Relaxed structures from a DFT study of Ag on Rh's site at the intrinsic stacking fault on (111) in Rh (Fm-3m)

They can include metastable forms and reference structures, such as a clean host or a free molecule. Learned potentials proposed many of the starting structures, and made any amorphous part.

A guest at one site (AgRh131), relaxed in r2SCAN:
132
Lattice="8.0634 -4.6554 0 0 9.3109 0 0 0 24.1441" pbc="T T T"
Rh 4.032 -2.328 -0.002
Rh 6.719 -2.327 -0.002
Rh 5.376 0 -0.002
Rh 4.032 2.328 -0.002
Rh 6.719 2.328 -0.002
Rh 0 4.655 -0.002
Rh 2.688 4.655 -0.002
Rh 5.376 4.655 -0.002
Rh 1.344 6.983 -0.002
Rh 5.375 -3.103 2.19
Rh 1.344 -0.776 2.189
Rh 4.032 -0.776 2.189
Rh 6.719 -0.776 2.19
Rh 0 1.552 2.189
Rh 2.688 1.552 2.189
Rh 5.376 1.553 2.19
Rh 1.344 3.88 2.189
Rh 4.033 3.88 2.19
Rh 6.719 3.879 2.189
Rh 0 6.206 2.19
Rh 2.687 6.206 2.19
Rh 2.689 -1.551 4.379
Rh 5.378 -1.553 4.388
Rh 1.344 0.776 4.383
Rh 4.032 0.774 4.379
Rh 6.72 0.776 4.382
Rh 0.001 3.105 4.379
Rh 2.686 3.105 4.379
Rh 5.373 3.102 4.388
Rh 8.062 3.104 4.379
Rh 1.344 5.434 4.388
Rh 4.032 5.431 4.382
Rh 6.719 5.43 4.379
Rh 6.713 -2.324 6.571
Rh -0.001 0 6.575
Rh 2.688 0 6.575
Rh 5.374 0.002 6.579
Rh 8.062 -0.002 6.579
Rh 1.344 2.328 6.575
Rh 4.038 2.332 6.571
Rh 6.722 2.328 6.579
Rh 2.689 4.653 6.579
Rh 5.377 4.658 6.579
Rh 1.344 6.975 6.571
Rh 4.029 6.983 6.579
Rh 8.043 -3.092 8.737
Rh 2.708 1.564 8.737
Rh 1.344 8.512 8.737
Rh 5.374 -3.101 8.769
Rh 4.021 -0.77 8.777
Rh 6.717 -0.776 8.769
Rh 5.377 1.554 8.769
Rh 1.344 3.867 8.777
Rh 4.034 3.88 8.769
Rh 6.731 3.886 8.777
Rh 0.001 6.205 8.769
Rh 2.687 6.205 8.769
Rh 5.377 -1.553 10.967
Rh 8.047 -1.517 10.966
Ag 1.344 0.776 10.966
Rh 4.07 0.773 10.966
Rh 6.72 0.776 10.963
Rh 2.705 3.138 10.966
Rh 5.374 3.103 10.967
Rh 8.042 3.072 10.966
Rh 1.344 5.433 10.967
Rh 4.032 5.431 10.963
Rh 6.681 5.429 10.966
Rh 2.709 7.727 10.966
Rh 5.374 -3.103 13.182
Rh 8.045 -3.093 13.21
Rh 4.025 -0.772 13.175
Rh 6.718 -0.775 13.182
Rh 2.706 1.562 13.21
Rh 5.377 1.553 13.182
Rh 1.344 3.871 13.175
Rh 4.033 3.88 13.182
Rh 6.727 3.884 13.175
Rh 0 6.206 13.182
Rh 2.688 6.206 13.182
Rh 1.344 8.514 13.21
Rh 5.374 -1.551 15.37
Rh 8.062 -1.549 15.376
Rh 1.344 0.776 15.361
Rh 4.035 0.775 15.376
Rh 6.72 0.776 15.372
Rh 2.689 3.107 15.376
Rh 5.377 3.105 15.37
Rh 8.061 3.101 15.376
Rh 1.344 5.429 15.37
Rh 4.032 5.431 15.372
Rh 6.716 5.431 15.376
Rh 2.69 7.757 15.376
Rh 4.031 -2.327 17.561
Rh 6.718 -2.327 17.564
Rh 0.001 0.001 17.562
Rh 2.686 0.001 17.562
Rh 5.375 0 17.561
Rh 1.344 2.326 17.562
Rh 4.033 2.329 17.564
Rh 6.72 2.328 17.561
Rh 0 4.655 17.561
Rh 2.687 4.655 17.561
Rh 5.376 4.655 17.561
Rh 1.344 6.981 17.564
Rh 5.376 -3.104 19.758
Rh 1.344 -0.776 19.758
Rh 4.032 -0.776 19.756
Rh 6.72 -0.776 19.758
Rh 0 1.552 19.758
Rh 2.688 1.552 19.758
Rh 5.375 1.552 19.758
Rh 1.344 3.88 19.756
Rh 4.031 3.879 19.758
Rh 6.719 3.879 19.756
Rh 0 6.208 19.758
Rh 2.688 6.208 19.758
Rh 6.719 -3.88 21.95
Rh 2.688 -1.552 21.95
Rh 5.375 -1.551 21.95
Rh 4.032 0.775 21.95
Rh 6.72 0.776 21.949
Rh 0 3.104 21.95
Rh 2.688 3.104 21.95
Rh 5.376 3.104 21.95
Rh 1.344 5.431 21.95
Rh 4.032 5.431 21.949
Rh -0.001 7.759 21.95
Rh 1.344 0.776 21.95
Rh 0.001 0 24.14
Rh 2.687 0 24.14
Rh 1.344 2.327 24.14

A guest at one site (AgRh131), relaxed in r2SCAN:
132
Lattice="8.0634 -4.6554 0 0 9.3109 0 0 0 24.1441" pbc="T T T"
Rh 5.376 -3.104 2.188
Rh 8.062 -3.105 2.185
Rh 4.033 -0.776 2.185
Rh 6.722 -0.778 2.194
Rh 2.688 1.552 2.187
Rh 5.377 1.551 2.185
Rh 1.344 3.881 2.185
Rh 4.031 3.881 2.185
Rh 6.717 3.878 2.194
Rh 0 6.207 2.188
Rh 2.688 6.21 2.194
Rh 1.342 8.534 2.185
Rh 6.721 -3.878 4.383
Rh 5.373 -1.551 4.383
Rh 8.06 -1.55 4.375
Rh 1.343 0.776 4.375
Rh 4.032 0.776 4.375
Rh 6.718 0.778 4.383
Rh 2.688 3.104 4.375
Rh 5.379 3.106 4.375
Rh 1.343 5.429 4.383
Rh 4.032 5.429 4.383
Rh 0.002 7.76 4.383
Rh 2.688 7.755 4.375
Rh 2.688 -0.028 6.541
Rh 1.32 2.342 6.541
Rh 4.056 2.342 6.541
Rh 6.716 -2.324 6.579
Rh 0.011 0.006 6.587
Rh 5.365 0.006 6.587
Rh 8.059 0.001 6.579
Rh 6.723 2.331 6.579
Rh 2.688 4.643 6.587
Rh 5.38 4.656 6.579
Rh 1.346 6.979 6.579
Rh 4.03 6.979 6.579
Rh 5.376 -3.104 8.773
Rh 8.029 -3.103 8.778
Rh 4.049 -0.806 8.778
Rh 6.719 -0.776 8.778
Ag 2.688 1.552 8.761
Rh 5.41 1.552 8.778
Rh 1.326 3.909 8.778
Rh 4.05 3.909 8.778
Rh 6.72 3.88 8.778
Rh 0 6.207 8.773
Rh 2.688 6.207 8.778
Rh 1.327 8.505 8.778
Rh 5.378 -1.552 10.971
Rh 2.688 -1.546 10.964
Rh 1.331 0.769 11.005
Rh 4.044 0.769 11.005
Rh 6.721 0.774 10.971
Rh 0.005 3.101 10.964
Rh 2.688 3.118 11.005
Rh 5.371 3.101 10.964
Rh 8.061 3.104 10.971
Rh 1.345 5.433 10.971
Rh 4.031 5.433 10.971
Rh 6.718 5.429 10.971
Rh 5.376 -3.104 13.181
Rh 8.06 -3.102 13.185
Rh 4.032 -0.78 13.185
Rh 6.718 -0.775 13.18
Rh 2.688 1.552 13.177
Rh 5.379 1.553 13.185
Rh 1.341 3.882 13.185
Rh 4.035 3.882 13.185
Rh 6.721 3.88 13.18
Rh 0 6.207 13.181
Rh 2.688 6.206 13.18
Rh 1.343 8.531 13.185
Rh 6.719 -3.88 15.37
Rh 2.688 -1.552 15.37
Rh 5.376 -1.553 15.37
Rh 1.344 0.776 15.371
Rh 4.032 0.776 15.371
Rh 6.721 0.776 15.37
Rh 0 3.104 15.37
Rh 2.688 3.104 15.371
Rh 5.376 3.104 15.37
Rh 1.343 5.432 15.37
Rh 4.032 5.432 15.37
Rh -0.001 7.758 15.37
Rh 4.032 -2.327 17.56
Rh 6.72 -2.328 17.56
Rh 0 0 17.56
Rh 2.688 0 17.56
Rh 5.376 0 17.56
Rh 1.344 2.328 17.56
Rh 4.032 2.328 17.56
Rh 6.719 2.328 17.56
Rh 0 4.655 17.56
Rh 2.688 4.656 17.56
Rh 5.375 4.655 17.56
Rh 1.344 6.984 17.56
Rh 5.376 -3.104 19.756
Rh 1.344 -0.776 19.755
Rh 4.032 -0.776 19.755
Rh 6.719 -0.776 19.756
Rh 0 1.552 19.755
Rh 2.688 1.552 19.756
Rh 5.376 1.552 19.755
Rh 1.343 3.88 19.755
Rh 4.032 3.88 19.755
Rh 6.72 3.88 19.756
Rh 0 6.207 19.756
Rh 2.688 6.207 19.756
Rh 6.72 -3.879 21.948
Rh 2.688 -1.552 21.948
Rh 5.376 -1.552 21.948
Rh 1.344 0.776 21.945
Rh 4.031 0.776 21.945
Rh 6.719 0.776 21.948
Rh 0 3.104 21.948
Rh 2.688 3.103 21.945
Rh 5.376 3.104 21.948
Rh 1.344 5.431 21.948
Rh 4.032 5.431 21.948
Rh 0 7.759 21.948
Rh 4.031 -2.328 24.141
Rh 6.719 -2.327 24.141
Rh 0 0 24.138
Rh 2.688 0 24.139
Rh 5.375 0 24.138
Rh 1.344 2.328 24.139
Rh 4.032 2.328 24.139
Rh 6.72 2.328 24.141
Rh 0 4.655 24.141
Rh 2.688 4.655 24.138
Rh 5.376 4.655 24.141
Rh 1.344 6.983 24.141

A guest at one site (AgRh131), relaxed in r2SCAN:
132
Lattice="8.0634 -4.6554 0 0 9.3109 0 0 0 24.1441" pbc="T T T"
Rh 4.034 -2.329 0
Rh 4.029 2.326 0
Rh 0 4.658 0
Rh 5.372 -3.102 2.182
Rh 1.345 -0.776 2.183
Rh 4.03 -0.773 2.188
Rh 6.718 -0.778 2.188
Rh 0 1.553 2.183
Rh 2.691 1.554 2.182
Rh 5.378 1.552 2.188
Rh 1.345 3.877 2.188
Rh 4.033 3.882 2.188
Rh 6.719 3.879 2.183
Rh 0 6.203 2.182
Rh 2.685 6.207 2.188
Rh 6.7 -3.868 4.348
Rh 1.364 0.787 4.348
Rh 0 7.736 4.348
Rh 5.372 -1.552 4.381
Rh 2.679 -1.546 4.39
Rh 4.034 0.779 4.381
Rh 6.721 0.772 4.381
Rh 0 3.093 4.39
Rh 2.692 3.104 4.381
Rh 5.385 3.109 4.39
Rh 1.342 5.428 4.381
Rh 4.029 5.435 4.381
Rh 4.031 -2.328 6.584
Rh 6.7 -2.295 6.584
Ag 0 0 6.582
Rh 2.726 0 6.584
Rh 5.376 0 6.584
Rh 4.032 2.328 6.584
Rh 6.701 2.295 6.584
Rh 1.363 2.36 6.584
Rh 0 4.655 6.584
Rh 2.688 4.655 6.584
Rh 5.338 4.656 6.584
Rh 1.363 6.95 6.584
Rh 5.384 -3.109 8.772
Rh 1.363 -0.787 8.817
Rh 4.034 -0.78 8.781
Rh 6.722 -0.772 8.781
Rh 2.679 1.547 8.772
Rh 0 1.574 8.817
Rh 5.371 1.552 8.781
Rh 1.341 3.884 8.781
Rh 4.029 3.875 8.781
Rh 6.7 3.868 8.817
Rh 0 6.217 8.772
Rh 2.693 6.207 8.781
Rh 6.717 -3.878 10.978
Rh 2.69 -1.553 10.978
Rh 5.378 -1.552 10.968
Rh 1.347 0.778 10.978
Rh 4.031 0.773 10.968
Rh 6.718 0.778 10.968
Rh 0 3.107 10.978
Rh 2.685 3.104 10.968
Rh 5.373 3.102 10.978
Rh 1.345 5.434 10.968
Rh 4.033 5.429 10.968
Rh 0 7.756 10.978
Rh 5.374 -3.103 13.181
Rh 1.345 -0.776 13.183
Rh 4.032 -0.775 13.178
Rh 6.719 -0.776 13.178
Rh 0 1.553 13.183
Rh 2.69 1.553 13.181
Rh 5.376 1.552 13.178
Rh 1.344 3.879 13.178
Rh 4.032 3.88 13.178
Rh 6.719 3.879 13.183
Rh 0 6.205 13.181
Rh 2.687 6.207 13.178
Rh 6.719 -3.879 15.368
Rh 2.689 -1.552 15.368
Rh 5.377 -1.552 15.367
Rh 1.345 0.776 15.368
Rh 4.031 0.775 15.367
Rh 6.719 0.777 15.367
Rh 0 3.105 15.368
Rh 2.687 3.104 15.367
Rh 5.374 3.103 15.368
Rh 1.344 5.432 15.367
Rh 4.032 5.43 15.367
Rh 0 7.758 15.368
Rh 4.031 -2.328 17.559
Rh 6.719 -2.328 17.557
Rh 0 0 17.558
Rh 2.688 0 17.557
Rh 5.376 0 17.558
Rh 1.344 2.328 17.557
Rh 4.032 2.328 17.559
Rh 6.72 2.327 17.557
Rh 0 4.655 17.559
Rh 2.688 4.655 17.558
Rh 5.375 4.656 17.557
Rh 1.344 6.983 17.557
Rh 5.376 -3.104 19.754
Rh 1.344 -0.776 19.751
Rh 4.032 -0.776 19.753
Rh 6.72 -0.776 19.753
Rh 0 1.551 19.751
Rh 2.688 1.552 19.754
Rh 5.376 1.552 19.753
Rh 1.344 3.879 19.753
Rh 4.032 3.88 19.753
Rh 6.72 3.88 19.751
Rh 0 6.207 19.754
Rh 2.688 6.207 19.753
Rh 6.72 -3.88 21.945
Rh 2.687 -1.551 21.945
Rh 5.375 -1.552 21.946
Rh 1.344 0.776 21.945
Rh 4.032 0.776 21.946
Rh 6.72 0.775 21.946
Rh 0 3.103 21.945
Rh 2.689 3.104 21.946
Rh 5.376 3.104 21.945
Rh 1.344 5.43 21.946
Rh 4.031 5.432 21.946
Rh 0 7.759 21.945
Rh 6.72 -2.327 24.135
Rh 0 0 24.138
Rh 2.688 -0.001 24.135
Rh 5.376 0 24.138
Rh 1.343 2.329 24.135
Rh 6.718 2.328 24.135
Rh 2.688 4.655 24.138
Rh 5.375 4.654 24.135
Rh 1.345 6.983 24.135

A guest at one site (AgRh131), relaxed in r2SCAN:
132
Lattice="8.0634 -4.6554 0 0 9.3109 0 0 0 24.1441" pbc="T T T"
Rh 0.01 0.006 0.001
Rh 5.366 0.006 0.001
Rh 2.688 4.644 0.001
Rh 5.376 -3.104 2.193
Rh 8.026 -3.104 2.193
Rh 4.051 -0.808 2.193
Rh 6.72 -0.776 2.192
Ag 2.688 1.552 2.194
Rh 5.413 1.552 2.193
Rh 1.325 3.912 2.193
Rh 4.05 3.912 2.193
Rh 6.719 3.879 2.192
Rh 0 6.207 2.193
Rh 2.688 6.208 2.192
Rh 1.325 8.503 2.193
Rh 5.38 -1.552 4.392
Rh 2.688 -1.541 4.384
Rh 1.323 0.764 4.426
Rh 4.052 0.764 4.426
Rh 6.722 0.772 4.392
Rh 0.009 3.098 4.384
Rh 2.688 3.128 4.426
Rh 5.366 3.098 4.384
Rh 8.059 3.103 4.392
Rh 1.346 5.436 4.392
Rh 4.03 5.436 4.392
Rh 6.717 5.428 4.392
Rh 4.033 -2.325 6.588
Rh 6.721 -2.331 6.588
Rh 2.688 -0.001 6.594
Rh 5.378 -0.002 6.595
Rh 1.343 2.328 6.594
Rh 4.033 2.328 6.594
Rh 6.718 2.325 6.588
Rh 0.003 4.656 6.588
Rh 2.688 4.659 6.595
Rh 5.372 4.656 6.588
Rh 8.061 4.654 6.595
Rh 1.342 6.986 6.588
Rh 5.376 -3.104 8.78
Rh 8.063 -3.102 8.784
Rh 4.031 -0.777 8.784
Rh 6.717 -0.774 8.774
Rh 2.688 1.552 8.781
Rh 5.377 1.553 8.784
Rh 1.342 3.88 8.784
Rh 4.033 3.88 8.784
Rh 6.722 3.881 8.774
Rh 0 6.207 8.78
Rh 2.688 6.204 8.774
Rh 1.345 8.533 8.784
Rh 6.719 -3.88 10.968
Rh 2.688 -1.55 10.969
Rh 5.376 -1.552 10.968
Rh 1.344 0.776 10.969
Rh 4.032 0.776 10.969
Rh 6.72 0.776 10.968
Rh 0.001 3.103 10.969
Rh 2.688 3.104 10.969
Rh 5.374 3.103 10.969
Rh 1.344 5.432 10.968
Rh 4.032 5.432 10.968
Rh -0.001 7.759 10.968
Rh 5.376 -3.104 13.174
Rh 1.343 -0.776 13.177
Rh 4.032 -0.776 13.177
Rh 6.719 -0.776 13.177
Rh 0 1.552 13.177
Rh 2.688 1.552 13.176
Rh 5.376 1.552 13.177
Rh 1.344 3.88 13.177
Rh 4.032 3.88 13.177
Rh 6.72 3.88 13.177
Rh 0 6.207 13.174
Rh 2.688 6.207 13.177
Rh 6.719 -3.88 15.365
Rh 2.688 -1.552 15.364
Rh 5.376 -1.552 15.365
Rh 1.345 0.776 15.362
Rh 4.031 0.776 15.362
Rh 6.72 0.776 15.365
Rh 0 3.104 15.364
Rh 2.688 3.103 15.362
Rh 5.376 3.104 15.364
Rh 1.344 5.432 15.365
Rh 4.032 5.432 15.365
Rh 0 7.759 15.365
Rh 4.032 -2.328 17.555
Rh 6.719 -2.327 17.555
Rh 0.001 0.001 17.553
Rh 2.688 0 17.553
Rh 5.375 0.001 17.553
Rh 1.344 2.328 17.553
Rh 4.032 2.328 17.553
Rh 6.72 2.328 17.555
Rh 0 4.655 17.555
Rh 2.688 4.654 17.553
Rh 5.376 4.655 17.555
Rh 1.344 6.983 17.555
Rh 5.376 -3.104 19.75
Rh 1.343 -0.776 19.746
Rh 4.033 -0.776 19.746
Rh -0.001 1.551 19.746
Rh 2.688 1.552 19.749
Rh 5.376 1.551 19.746
Rh 1.344 3.881 19.746
Rh 4.031 3.881 19.746
Rh 0 6.207 19.75
Rh 6.722 -0.777 19.756
Rh 6.717 3.878 19.756
Rh 2.688 6.21 19.756
Rh 6.721 -3.877 21.944
Rh 5.372 -1.551 21.944
Rh 8.06 -1.55 21.937
Rh 1.343 0.775 21.939
Rh 4.032 0.775 21.939
Rh 6.718 0.778 21.944
Rh 2.688 3.104 21.939
Rh 5.379 3.106 21.937
Rh 1.343 5.428 21.944
Rh 4.033 5.428 21.944
Rh 0.003 7.759 21.944
Rh 2.688 7.755 21.937
Rh 6.717 -2.324 24.137
Rh 2.688 -0.023 24.104
Rh 8.059 0 24.137
Rh 1.324 2.339 24.104
Rh 4.051 2.339 24.104
Rh 6.722 2.331 24.137
Rh 5.38 4.656 24.137
Rh 1.346 6.979 24.137
Rh 4.03 6.979 24.137

A guest at one site (AgRh131), relaxed in r2SCAN:
132
Lattice="8.0634 -4.6554 0 0 9.3109 0 0 0 24.1441" pbc="T T T"
Rh 4.032 -2.328 -0.002
Rh 6.701 -2.295 -0.002
Ag 0 0 -0.002
Rh 2.725 0 -0.002
Rh 5.376 0 -0.002
Rh 4.032 2.328 -0.002
Rh 6.701 2.295 -0.002
Rh 1.363 2.36 -0.002
Rh 0 4.655 -0.002
Rh 2.688 4.655 -0.002
Rh 5.338 4.655 -0.002
Rh 1.363 6.951 -0.002
Rh 5.385 -3.109 2.19
Rh 1.363 -0.787 2.232
Rh 4.034 -0.779 2.198
Rh 6.721 -0.772 2.198
Rh 2.678 1.546 2.19
Rh 0 1.574 2.232
Rh 5.372 1.552 2.198
Rh 1.342 3.883 2.198
Rh 4.029 3.876 2.198
Rh 6.7 3.868 2.232
Rh 0 6.218 2.19
Rh 2.692 6.207 2.198
Rh 6.718 -3.879 4.397
Rh 2.692 -1.554 4.398
Rh 5.379 -1.552 4.391
Rh 1.345 0.777 4.397
Rh 4.03 0.773 4.391
Rh 6.718 0.779 4.391
Rh 0 3.109 4.398
Rh 2.685 3.103 4.391
Rh 5.371 3.101 4.398
Rh 1.345 5.434 4.391
Rh 4.034 5.429 4.391
Rh 0 7.758 4.397
Rh 4.029 -2.326 6.582
Rh 6.718 -2.328 6.592
Rh 0 0 6.589
Rh 2.688 0.001 6.592
Rh 5.376 0 6.588
Rh 1.345 2.328 6.592
Rh 4.034 2.329 6.582
Rh 6.72 2.327 6.592
Rh 0 4.652 6.582
Rh 2.688 4.655 6.588
Rh 5.375 4.656 6.592
Rh 1.343 6.982 6.592
Rh 5.375 -3.103 8.78
Rh 1.344 -0.776 8.78
Rh 4.032 -0.776 8.778
Rh 6.72 -0.775 8.778
Rh 0 1.552 8.78
Rh 2.688 1.552 8.78
Rh 5.375 1.552 8.778
Rh 1.344 3.88 8.778
Rh 4.031 3.879 8.778
Rh 6.72 3.88 8.78
Rh 0 6.207 8.78
Rh 2.688 6.207 8.778
Rh 6.72 -3.88 10.968
Rh 2.688 -1.552 10.966
Rh 5.376 -1.552 10.966
Rh 1.344 0.776 10.968
Rh 4.032 0.776 10.966
Rh 6.719 0.776 10.966
Rh 0 3.104 10.966
Rh 2.688 3.104 10.966
Rh 5.375 3.103 10.966
Rh 1.344 5.431 10.966
Rh 4.032 5.431 10.966
Rh 0 7.759 10.968
Rh 5.375 -3.103 13.175
Rh 1.344 -0.776 13.173
Rh 4.032 -0.776 13.175
Rh 6.719 -0.776 13.175
Rh 0 1.552 13.173
Rh 2.688 1.552 13.175
Rh 5.376 1.552 13.175
Rh 1.344 3.879 13.175
Rh 4.032 3.88 13.175
Rh 6.72 3.88 13.173
Rh 0 6.207 13.175
Rh 2.688 6.207 13.175
Rh 6.72 -3.88 15.361
Rh 2.688 -1.552 15.361
Rh 5.375 -1.552 15.363
Rh 1.344 0.776 15.361
Rh 4.032 0.776 15.363
Rh 6.72 0.775 15.363
Rh 0 3.104 15.361
Rh 2.688 3.104 15.363
Rh 5.375 3.103 15.361
Rh 1.344 5.431 15.363
Rh 4.031 5.432 15.363
Rh 0 7.759 15.361
Rh 6.72 -2.327 17.549
Rh 2.688 -0.001 17.549
Rh 1.343 2.329 17.549
Rh 6.718 2.328 17.549
Rh 5.375 4.654 17.549
Rh 1.345 6.983 17.549
Rh 4.034 -2.329 17.559
Rh 0 0 17.552
Rh 5.376 0 17.553
Rh 4.029 2.326 17.559
Rh 0 4.658 17.559
Rh 2.688 4.655 17.553
Rh 5.371 -3.101 19.743
Rh 1.345 -0.777 19.743
Rh 0 1.553 19.743
Rh 2.692 1.554 19.743
Rh 6.718 3.879 19.743
Rh 0 6.202 19.743
Rh 4.03 -0.773 19.75
Rh 6.718 -0.779 19.75
Rh 5.379 1.552 19.75
Rh 1.345 3.877 19.75
Rh 4.034 3.882 19.75
Rh 2.685 6.208 19.75
Rh 6.7 -3.868 21.909
Rh 5.372 -1.552 21.943
Rh 1.363 0.787 21.909
Rh 4.034 0.779 21.943
Rh 6.721 0.772 21.943
Rh 2.692 3.104 21.943
Rh 1.342 5.428 21.943
Rh 4.029 5.435 21.943
Rh 0 7.737 21.909
Rh 2.678 -1.546 21.951
Rh 0 3.093 21.951
Rh 5.385 3.109 21.951
